Relaxed structures: P-3m1 SnS2(0001) on Pmn21 Cu2CdGeS4(010)

4 cells of SnS2(0001) on 1 of Cu2CdGeS4(010), with [1-100] along [001]; the film is strained by +4.6% and −1.1% in the plane and −1.4% along its normal. The learned potential PET-MAD placed the film on the substrate, for up to three pairs of terminations. DFT then relaxed up to 6 Å on each side of the interface, with the rest of the substrate held and the rest of the film rigid, and the same atoms of each slab alone.

The interface (8 Cd, 16 Cu, 8 Ge, 64 S and 16 Sn atoms), relaxed in r2SCAN+rVV10:
112
Lattice="6.2783 0 0 0 7.665 0 0 0 60.48" pbc="T T F"
S 0.836 1.771 6.847
S 0.841 5.896 6.849
Cu 2.91 1.886 7.594
Cu 2.912 5.775 7.597
S 4.072 7.663 7.706
Ge 0.054 0 7.935
Cd 0.108 3.834 8.111
S 3.81 3.831 8.202
S 0.63 0.004 10.133
Cd 3.18 7.664 10.137
Ge 3.174 3.832 10.358
S 0.943 3.834 10.52
Cu 0.029 1.886 11.268
Cu 0.028 5.787 11.266
S 4.032 2.065 11.406
S 4.032 5.601 11.406
S 0.893 1.768 13.4
S 0.893 5.897 13.4
Cu 3.161 1.925 13.538
Cu 3.161 5.74 13.538
S 4.102 0 14.318
Ge 0.063 0 14.495
Cd 0.047 3.833 14.634
S 3.785 3.833 14.653
S 0.645 0 16.662
Cd 3.186 0 16.681
Ge 3.202 3.833 16.821
S 0.962 3.833 16.997
Cu 0.022 1.908 17.777
Cu 0.022 5.757 17.777
S 4.032 2.065 17.915
S 4.032 5.601 17.915
S 0.893 1.768 19.909
S 0.893 5.897 19.909
Cu 3.161 1.925 20.047
Cu 3.161 5.74 20.047
S 4.102 0 20.828
Ge 0.063 0 21.004
Cd 0.047 3.833 21.143
S 3.785 3.833 21.163
S 0.645 0 23.171
Cd 3.186 0 23.191
Ge 3.202 3.833 23.33
S 0.962 3.833 23.506
Cu 0.022 1.908 24.286
Cu 0.022 5.757 24.286
S 4.032 2.065 24.424
S 4.032 5.601 24.424
S 0.852 1.766 26.456
Cu 3.114 1.921 26.528
Cu 3.114 5.746 26.527
S 0.852 5.903 26.456
S 4.073 0.001 27.251
Ge 0.012 0.002 27.563
S 3.738 3.834 27.578
Cd 6.27 3.834 27.681
Cd 3.13 0.006 29.586
Ge 3.201 3.838 29.747
S 0.606 0.005 29.77
S 0.948 3.839 30.03
S 3.988 2.046 30.754
S 3.989 5.63 30.752
Cu 6.254 1.952 30.878
Cu 6.255 5.725 30.881
S 0.184 1.906 33.176
S 0.186 5.776 33.176
S 3.272 0.009 33.266
S 3.247 3.84 33.3
Sn 5.386 0.009 34.67
Sn 2.272 1.922 34.721
Sn 5.384 3.842 34.663
Sn 2.274 5.76 34.721
S 1.198 0.008 36.133
S 4.397 1.923 36.127
S 1.174 3.841 36.13
S 4.398 5.761 36.129
S 3.349 0.008 39.101
S 0.21 1.925 39.101
S 3.349 3.841 39.101
S 0.21 5.757 39.101
Sn 5.442 0.008 40.544
Sn 2.303 1.925 40.544
Sn 5.442 3.841 40.544
Sn 2.303 5.757 40.544
S 1.256 0.008 41.986
S 4.396 1.925 41.986
S 1.256 3.841 41.986
S 4.396 5.757 41.986
S 3.349 0.008 44.944
S 0.21 1.925 44.944
S 3.349 3.841 44.944
S 0.21 5.757 44.944
Sn 5.442 0.008 46.387
Sn 2.303 1.925 46.387
Sn 5.442 3.841 46.387
Sn 2.303 5.757 46.387
S 1.256 0.008 47.83
S 4.396 1.925 47.83
S 1.256 3.841 47.83
S 4.396 5.757 47.83
S 3.391 0.012 50.791
S 0.252 1.929 50.791
S 3.391 3.845 50.791
S 0.252 5.761 50.791
Sn 5.481 0.013 52.233
Sn 2.342 1.929 52.233
Sn 5.481 3.846 52.233
Sn 2.342 5.762 52.233
S 1.294 0.013 53.675
S 4.434 1.929 53.675
S 1.294 3.846 53.675
S 4.434 5.762 53.675

The strained slab of P-3m1 SnS2(0001) alone (32 S and 16 Sn atoms), relaxed in r2SCAN+rVV10:
48
Lattice="6.2783 0 0 0 7.665 0 0 0 33.6" pbc="T T F"
S 3.31 0.013 6.59
S 0.171 1.929 6.59
S 3.31 3.846 6.589
S 0.171 5.763 6.59
Sn 5.402 0.014 8.032
Sn 2.262 1.929 8.032
Sn 5.401 3.846 8.031
Sn 2.262 5.762 8.031
S 1.213 0.012 9.474
S 4.352 1.929 9.474
S 1.212 3.845 9.474
S 4.352 5.761 9.474
S 3.347 0.009 12.436
S 0.208 1.925 12.436
S 3.347 3.841 12.436
S 0.208 5.757 12.436
Sn 5.44 0.009 13.879
Sn 2.301 1.925 13.879
Sn 5.44 3.841 13.879
Sn 2.301 5.757 13.879
S 1.254 0.009 15.322
S 4.393 1.925 15.322
S 1.254 3.841 15.322
S 4.393 5.757 15.322
S 3.347 0.009 18.28
S 0.208 1.925 18.28
S 3.347 3.841 18.28
S 0.208 5.757 18.28
Sn 5.44 0.009 19.723
Sn 2.301 1.925 19.723
Sn 5.44 3.841 19.723
Sn 2.301 5.757 19.723
S 1.254 0.009 21.166
S 4.393 1.925 21.166
S 1.254 3.841 21.166
S 4.393 5.757 21.166
S 3.389 0.013 24.127
S 0.25 1.929 24.127
S 3.389 3.845 24.127
S 0.25 5.761 24.127
Sn 5.479 0.013 25.569
Sn 2.34 1.93 25.569
Sn 5.479 3.846 25.569
Sn 2.34 5.762 25.569
S 1.292 0.013 27.011
S 4.431 1.93 27.011
S 1.292 3.846 27.011
S 4.431 5.762 27.011
